Relaxed point defects in ScZr3N3 (Pm-3m)

Each is one defect in a periodic cell, named by the atoms that it adds and removes. Nearby atoms may have rearranged, and its site needn't be the most stable one. Unless it was free, the lattice is the bulk crystal's, which may come from another functional.

One interstitial H atom (HN24Sc8Zr24, net moment 0.5 μB), relaxed in r2SCAN with the lattice free:
57
Lattice="9.1249 0 0 0 9.1249 0 0 0 9.1249" pbc="T T T"
Sc 0.019 0.019 0.015
N 2.297 0.006 0.002
Sc 4.575 0.019 0.015
N 6.86 0.023 0.018
N 0.006 2.297 0.002
Zr 2.297 2.297 0.044
N 4.588 2.297 0.002
Zr 6.86 2.297 0.02
Sc 0.019 4.575 0.015
N 2.297 4.588 0.002
Sc 4.575 4.575 0.015
N 6.86 4.572 0.018
N 0.023 6.86 0.018
Zr 2.297 6.86 0.02
N 4.572 6.86 0.018
N 0.006 0.006 2.293
Zr 2.297 0.049 2.293
N 4.588 0.006 2.293
Zr 6.86 0.025 2.293
Zr 0.049 2.297 2.293
H 2.297 2.297 2.293
Zr 4.546 2.297 2.293
Zr 2.297 4.546 2.293
N 0.006 4.588 2.293
N 4.588 4.588 2.293
Zr 6.86 4.57 2.293
Zr 0.025 6.86 2.293
Zr 4.57 6.86 2.293
Zr 2.297 2.297 4.542
Sc 0.019 0.019 4.571
N 2.297 0.006 4.584
Sc 4.575 0.019 4.571
N 6.86 0.023 4.568
N 0.006 2.297 4.584
N 4.588 2.297 4.584
Zr 6.86 2.297 4.566
Sc 0.019 4.575 4.571
N 2.297 4.588 4.584
Sc 4.575 4.575 4.571
N 6.86 4.572 4.568
N 0.023 6.86 4.568
Zr 2.297 6.86 4.566
N 4.572 6.86 4.568
Zr 6.86 6.86 4.601
N 0.023 0.023 6.855
Zr 2.297 0.025 6.855
N 4.572 0.023 6.855
Zr 0.025 2.297 6.855
Zr 4.57 2.297 6.855
N 0.023 4.572 6.855
Zr 2.297 4.57 6.855
N 4.572 4.572 6.855
Zr 6.86 4.606 6.855
Zr 4.606 6.86 6.855
Zr 9.114 6.86 6.855
Zr 6.86 9.114 6.855
Zr 6.86 6.86 9.109
